Relaxed crystal structures

UCoGa5 (P4/mmm), relaxed in r2SCAN:
{"group": "P4/mmm", "cell": {"a": 4.21, "c": 6.772}, "sites": [["U", "1a", 0, 0, 0], ["Co", "1b", 0, 0, 0.5], ["Ga", "1c", 0.5, 0.5, 0], ["Ga", "4i", 0, 0.5, 0.3108]]}

UNiGa5 (P4/mmm), relaxed in r2SCAN:
{"group": "P4/mmm", "cell": {"a": 4.218, "c": 6.796}, "sites": [["U", "1a", 0, 0, 0], ["Ni", "1b", 0, 0, 0.5], ["Ga", "1c", 0.5, 0.5, 0], ["Ga", "4i", 0, 0.5, 0.3085]]}

Lu2Co2Ga10H (I4mm), no spin, relaxed in r2SCAN:
{"group": "I4mm", "cell": {"a": 5.869, "c": 13.517}, "sites": [["Lu", "4b", 0, 0.5, 0], ["Co", "4b", 0, 0.5, 0.2515], ["Ga", "2a", 0, 0, 0.9922], ["Ga", "2a", 0, 0, 0.4962], ["Ga", "8c", 0.236, 0.236, 0.1566], ["Ga", "8c", 0.2522, 0.2522, 0.3451], ["H", "2a", 0, 0, 0.1766]]}

HfCoGa5 (P4/mmm), relaxed in PBE:
{"group": "P4/mmm", "cell": {"a": 4.15, "c": 6.595}, "sites": [["Hf", "1a", 0, 0, 0], ["Co", "1b", 0, 0, 0.5], ["Ga", "1c", 0.5, 0.5, 0], ["Ga", "4i", 0, 0.5, 0.3028]]}

TiCoGa5 (P4/mmm), relaxed in r2SCAN:
{"group": "P4/mmm", "cell": {"a": 4.031, "c": 6.429}, "sites": [["Ti", "1a", 0, 0, 0], ["Co", "1b", 0, 0, 0.5], ["Ga", "1c", 0.5, 0.5, 0], ["Ga", "4i", 0, 0.5, 0.2975]]}

MgNiGa5 (P4/mmm), relaxed in r2SCAN:
{"group": "P4/mmm", "cell": {"a": 4.179, "c": 6.509}, "sites": [["Mg", "1a", 0, 0, 0], ["Ni", "1b", 0, 0, 0.5], ["Ga", "1c", 0.5, 0.5, 0], ["Ga", "4i", 0, 0.5, 0.2978]]}

NiGa2 (P4/mmm), relaxed in r2SCAN:
{"group": "P4/mmm", "cell": {"a": 4.094, "c": 2.668}, "sites": [["Ni", "1a", 0, 0, 0], ["Ga", "2e", 0, 0.5, 0.5]]}

Ni3Ga4 (P4/mmm), relaxed in PBE:
{"group": "P4/mmm", "cell": {"a": 4.084, "c": 5.744}, "sites": [["Ni", "1a", 0, 0, 0], ["Ni", "1b", 0, 0, 0.5], ["Ni", "1c", 0.5, 0.5, 0], ["Ga", "4i", 0, 0.5, 0.2602]]}

TiCoGa4Ge (P4/mmm), relaxed in PBE:
{"group": "P4/mmm", "cell": {"a": 4.135, "c": 6.444}, "sites": [["Ti", "1a", 0, 0, 0], ["Co", "1b", 0, 0, 0.5], ["Ge", "1c", 0.5, 0.5, 0], ["Ga", "4i", 0, 0.5, 0.2975]]}

NbCoGa5 (P4/mmm), relaxed in r2SCAN:
{"group": "P4/mmm", "cell": {"a": 4.069, "c": 6.405}, "sites": [["Nb", "1a", 0, 0, 0], ["Co", "1b", 0, 0, 0.5], ["Ga", "1c", 0.5, 0.5, 0], ["Ga", "4i", 0, 0.5, 0.2993]]}

Ti2Co2Ga10H (I4mm), no spin, relaxed in r2SCAN:
{"group": "I4mm", "cell": {"a": 5.689, "c": 13.096}, "sites": [["Ti", "4b", 0, 0.5, 0], ["Co", "4b", 0, 0.5, 0.2491], ["Ga", "2a", 0, 0, 0.9919], ["Ga", "2a", 0, 0, 0.4976], ["Ga", "8c", 0.2415, 0.2415, 0.1487], ["Ga", "8c", 0.2501, 0.2501, 0.3484], ["H", "2a", 0, 0, 0.168]]}

TiCoGa5 (P4/nmm), relaxed in r2SCAN:
{"group": "P4/nmm", "origin": 2, "cell": {"a": 3.881, "c": 14.036}, "sites": [["Ga", "2a", 0.75, 0.25, 0], ["Ga", "2b", 0.75, 0.25, 0.5], ["Ti", "2c", 0.25, 0.25, 0.1569], ["Ga", "2c", 0.25, 0.25, 0.848], ["Ga", "4f", 0.75, 0.25, 0.2985], ["Co", "2c", 0.25, 0.25, 0.3894]]}

TiCoGa5 (Cmmm), relaxed in r2SCAN:
{"group": "Cmmm", "cell": {"a": 12.199, "b": 12.676, "c": 2.731}, "sites": [["Ti", "4h", 0.1895, 0, 0.5], ["Co", "4j", 0, 0.3177, 0.5], ["Ga", "2a", 0, 0, 0], ["Ga", "2b", 0.5, 0, 0], ["Ga", "8p", 0.1126, 0.1795, 0], ["Ga", "8p", 0.331, 0.1258, 0]]}
